Relaxed surfaces of BaLiH3 (Pm-3m)

Miller indices refer to the conventional cell with roughly a = 4.0 Å. A slab's termination, or an adsorbate's site, needn't be the most stable one. Unless it was free, the lattice is the bulk crystal's, which may come from another functional.

A (110) slab (10 Ba, 30 H and 10 Li atoms), relaxed in r2SCAN:
50
Lattice="5.6545 0 0 0 7.9967 0 0 0 29.9364" pbc="T T F"
H 1.054 1.999 8.166
H 4.601 5.998 8.166
Ba 0 0 9.339
Li 2.565 1.999 9.313
Ba 0 3.998 9.339
Li 3.09 5.998 9.313
H 2.827 0 9.386
H 2.827 3.998 9.386
H 4.27 1.999 10.61
H 1.385 5.998 10.61
H 1.434 1.999 10.822
H 4.221 5.998 10.822
H 0 0 12.122
Ba 2.827 0 12.13
Li 0.017 1.999 12.146
H 0 3.998 12.122
Ba 2.827 3.998 12.13
Li 5.638 5.998 12.146
H 4.237 1.999 13.535
H 1.418 5.998 13.535
H 1.4 1.999 13.569
H 4.254 5.998 13.569
Ba 0 0 14.968
H 2.827 0 14.968
Li 2.816 1.999 14.968
Ba 0 3.998 14.968
H 2.827 3.998 14.968
Li 2.839 5.998 14.968
H 1.4 1.999 16.368
H 4.237 1.999 16.401
H 1.418 5.998 16.401
H 4.254 5.998 16.368
H 0 0 17.814
Ba 2.827 0 17.806
Li 0.017 1.999 17.791
H 0 3.998 17.814
Ba 2.827 3.998 17.806
Li 5.638 5.998 17.791
H 1.434 1.999 19.114
H 4.221 5.998 19.114
H 4.27 1.999 19.326
H 1.385 5.998 19.326
Ba 0 0 20.597
H 2.827 0 20.55
Li 2.565 1.999 20.623
Ba 0 3.998 20.597
H 2.827 3.998 20.55
Li 3.09 5.998 20.623
H 1.054 1.999 21.77
H 4.601 5.998 21.77

A (110) slab (5 Ba, 15 H and 5 Li atoms), relaxed in r2SCAN with the first 10 atoms held:
25
Lattice="3.9984 0 0 0 5.6545 0 0 0 28.5227" pbc="T T F"
Ba 0 0 12.141
H 0 2.827 12.141
Li 1.999 2.827 12.141
H 1.999 1.414 13.555
H 1.999 4.241 13.555
H 0 0 14.968
Li 1.999 0 14.968
Ba 0 2.827 14.968
H 1.999 1.414 16.382
H 1.999 4.241 16.382
H 1.999 1.639 8.198
H 1.999 4.016 8.198
Ba 0 2.827 9.216
Li 1.999 0 9.277
H 0 0 9.507
H 1.999 1.364 10.868
H 1.999 4.291 10.868
Ba 0 0 17.668
Li 1.999 2.827 17.766
H 0 2.827 17.934
H 1.999 1.467 19.313
H 1.999 4.188 19.313
Li 1.999 0 20.432
H 0 0 20.545
Ba 0 2.827 20.574

A (211) slab (7 Ba, 21 H and 7 Li atoms), relaxed in r2SCAN:
35
Lattice="5.6545 0 0 0 6.9254 0 0 0 27.2263" pbc="T T F"
H 4.686 0.057 8.003
H 2.667 2.155 8.809
Ba 5.557 2.344 8.809
Li 5.525 5.755 8.954
H 1.303 4.702 9.513
H 4.305 4.584 9.666
Li 2.759 3.476 10.232
Ba 2.883 6.894 10.303
H 0.068 0.049 10.37
H 4.244 2.284 11.143
H 1.355 2.337 11.152
Li 0.019 1.153 11.98
Ba 0.002 4.606 12.019
H 2.81 4.6 11.987
H 1.423 0.005 12.786
H 4.233 6.922 12.758
Ba 2.822 2.308 13.613
H 5.646 2.308 13.613
Li 2.817 5.771 13.613
H 1.423 4.612 14.44
H 4.233 4.621 14.468
Ba 0.002 0.011 15.207
H 2.81 0.017 15.24
Li 0.019 3.464 15.246
H 1.355 2.28 16.074
H 4.244 2.333 16.084
H 0.068 4.568 16.856
Ba 2.883 4.648 16.923
Li 2.759 1.141 16.994
H 4.305 0.033 17.56
H 1.303 6.84 17.713
Li 5.525 5.788 18.272
Ba 5.557 2.273 18.417
H 2.667 2.462 18.418
H 4.686 4.56 19.223

A (221) slab (16 Ba, 48 H and 16 Li atoms), relaxed in r2SCAN with the first 26 atoms held:
80
Lattice="8.9406 0 0 -3.5762 10.7287 0 0 0 26.4623" pbc="T T F"
H 8.047 1.192 11.898
Li 2.682 3.874 11.898
H 7.152 3.874 11.898
H 6.258 6.556 11.898
Li 0.894 9.239 11.898
H 5.364 9.239 11.898
Ba 5.364 1.788 12.565
H 4.47 4.47 12.565
Ba 3.576 7.152 12.565
H 2.682 9.835 12.565
H 2.682 2.384 13.231
H 1.788 5.066 13.231
Li 6.258 5.066 13.231
H 0.894 7.749 13.231
H 0 10.431 13.231
Li 4.47 10.431 13.231
H 0.894 0.298 13.898
Ba 0 2.98 13.898
H -0.894 5.662 13.898
Ba -1.788 8.345 13.898
Li 2.682 0.894 14.564
H 7.152 0.894 14.564
H 6.258 3.576 14.564
Li 0.894 6.258 14.564
H 5.364 6.258 14.564
H 4.47 8.941 14.564
H 4.185 3.436 8.116
H 2.459 8.765 8.124
Li 1.036 0.339 8.226
H 2.726 0.847 8.348
H 1.101 6.292 8.607
Ba 1.667 3.703 8.707
Ba -0.048 8.732 8.675
H 0.086 1.476 9.177
Li 4.355 1.787 9.165
Li 2.659 7.134 9.231
H -2.67 9.617 9.205
H -0.847 4.192 9.408
H -1.723 6.885 9.379
Ba 5.547 4.816 9.852
H 6.155 2.044 9.967
H 4.385 7.451 9.996
Ba 3.592 10.146 9.973
H 0.868 10.688 10.435
Li 7.988 2.674 10.483
H 2.707 5.34 10.517
Li 6.2 8.023 10.485
H 3.456 2.654 10.574
H 1.743 8.082 10.598
H 0.908 3.262 11.218
Ba -0.014 5.948 11.214
H -0.888 8.675 11.204
Ba 1.807 0.591 11.282
H 4.447 1.518 15.245
Ba 3.562 4.163 15.181
Ba 1.807 9.531 15.248
H 2.678 6.826 15.259
H 0.966 4.828 15.896
H 0.005 7.393 15.938
H -0.847 10.176 15.854
H 1.831 2.097 16.037
Li 6.314 2.104 15.984
Li 4.526 7.479 15.976
H -0.803 2.75 16.489
Ba 7.142 5.351 16.487
H -2.593 8.051 16.473
Ba 5.182 10.669 16.609
H 6.179 0.584 17.082
H 3.528 8.631 17.055
Li -1.06 8.907 17.236
H 5.307 3.332 17.25
Li 0.824 3.556 17.295
H 4.417 5.897 17.291
Ba 3.717 1.053 17.773
Ba 1.827 6.736 17.771
H 0.698 9.131 17.857
H 2.679 3.825 18.116
Li 4.341 4.413 18.237
H -1.867 10.304 18.332
H -0.042 5.007 18.352

A (210) slab (12 Ba, 36 H and 12 Li atoms), relaxed in r2SCAN:
60
Lattice="7.9967 0 0 0 8.9406 0 0 0 26.5287" pbc="T T F"
H 1.997 0.923 8.139
Ba 7.977 5.334 8.163
H 7.763 7.955 8.616
H 6.231 3.387 8.682
H 1.77 3.631 8.835
Li 2.189 8.184 8.847
H 4.125 8.209 8.882
Li 5.917 7.902 9.049
Ba 3.905 1.923 9.611
Ba 0.099 1.718 9.721
H 1.837 6.364 9.663
H 6.124 6.229 9.774
H 6.033 0.035 10.548
Li 2.049 4.511 10.536
Li 5.942 4.441 10.585
H 7.986 4.492 10.568
H 2.016 8.914 10.623
H 3.991 4.429 10.733
H 2 2.664 11.441
Ba 3.983 7.1 11.418
H 6.001 2.69 11.481
Ba 0.013 7.162 11.552
H 0.011 0.897 12.339
H 3.999 0.906 12.327
Li 5.982 0.913 12.326
Li 2.023 0.883 12.379
H 1.987 5.379 12.367
H 6.01 5.363 12.391
H 5.996 8.05 13.241
Ba 0 3.576 13.253
Ba 3.998 3.576 13.276
H 1.998 8.043 13.287
H 2.012 1.79 14.138
Li 6.022 6.269 14.149
H 5.986 1.773 14.161
H 0.001 6.246 14.202
Li 1.984 6.24 14.203
H 4.01 6.255 14.189
H 2.003 4.462 15.047
Ba 4.011 8.932 14.976
Ba 7.981 0.052 15.111
H 5.998 4.488 15.088
H 7.989 2.723 15.796
Li 1.944 2.711 15.943
H 6.015 7.179 15.906
Li 6.047 2.642 15.993
H 3.987 2.66 15.961
H 2.034 7.118 15.981
H 2.126 0.923 16.754
Ba 4.097 5.434 16.807
H 5.835 0.788 16.865
Ba 7.903 5.23 16.918
Li 1.919 8.191 17.48
H 0.127 7.884 17.647
H 5.768 3.522 17.693
Li 6.188 7.909 17.682
H 2.232 3.765 17.846
H 3.764 8.138 17.912
Ba 3.979 1.818 18.366
H 5.995 6.23 18.389

A (100) slab (16 Ba, 48 H and 16 Li atoms), relaxed in r2SCAN:
80
Lattice="5.6545 0 0 0 11.3091 0 0 0 31.7935" pbc="T T F"
Li 2.65 0.273 7.848
Li 5.478 2.554 7.848
H 4.225 1.231 8.065
H 1.398 1.596 8.065
H 4.619 4.151 8.064
H 1.792 9.985 8.064
Ba 2.92 2.837 9.822
Ba 0.093 11.299 9.822
H 2.883 0.023 9.946
H 0.055 2.804 9.946
H 2.715 5.746 9.866
H 5.543 8.39 9.866
Ba 5.571 5.586 9.973
Ba 2.743 8.55 9.973
Li 2.856 0.034 11.888
H 1.416 1.39 11.905
H 4.243 1.437 11.905
Li 0.029 2.793 11.888
H 1.382 4.276 11.891
H 4.243 4.27 11.887
Li 2.779 5.673 11.893
H 4.224 7.035 11.901
H 1.396 7.102 11.901
Li 5.606 8.463 11.893
H 1.416 9.866 11.887
H 4.209 9.86 11.891
H 0 2.83 13.892
Ba 2.822 2.831 13.88
H 2.806 5.657 13.902
Ba 5.638 5.655 13.916
Ba 2.811 8.482 13.916
H 5.633 8.479 13.902
H 2.828 11.307 13.892
Ba 5.65 11.306 13.88
Li 2.817 0.001 15.888
H 1.403 1.413 15.884
H 4.23 1.414 15.884
Li 5.644 2.827 15.888
H 1.404 4.24 15.902
H 4.231 4.241 15.891
Li 2.817 5.655 15.905
H 1.403 7.068 15.909
H 4.23 7.069 15.909
Li 5.644 8.481 15.905
H 1.404 9.895 15.891
H 4.231 9.896 15.902
H 2.806 0.003 17.892
Ba 5.638 0 17.877
Ba 2.811 2.827 17.877
H 5.633 2.824 17.892
H 2.828 5.652 17.902
Ba 5.65 5.651 17.914
H 0 8.484 17.902
Ba 2.822 8.485 17.914
Li 2.779 0.019 19.9
H 1.396 1.447 19.892
H 4.224 1.38 19.892
Li 5.606 2.809 19.9
H 1.416 4.211 19.907
H 4.209 4.206 19.902
Li 2.856 5.688 19.906
H 1.416 7.045 19.889
H 4.243 7.092 19.889
Li 0.029 8.448 19.906
H 1.382 9.931 19.902
H 4.243 9.925 19.907
Ba 2.743 2.896 21.821
H 2.883 5.678 21.847
H 0.055 8.459 21.847
Ba 5.571 11.241 21.821
H 2.715 0.092 21.927
H 5.543 2.735 21.927
Ba 0.093 5.645 21.971
Ba 2.92 8.491 21.971
H 1.792 4.331 23.729
H 4.225 6.886 23.728
H 1.398 7.251 23.728
H 4.619 9.806 23.729
Li 2.65 5.928 23.945
Li 5.478 8.209 23.945
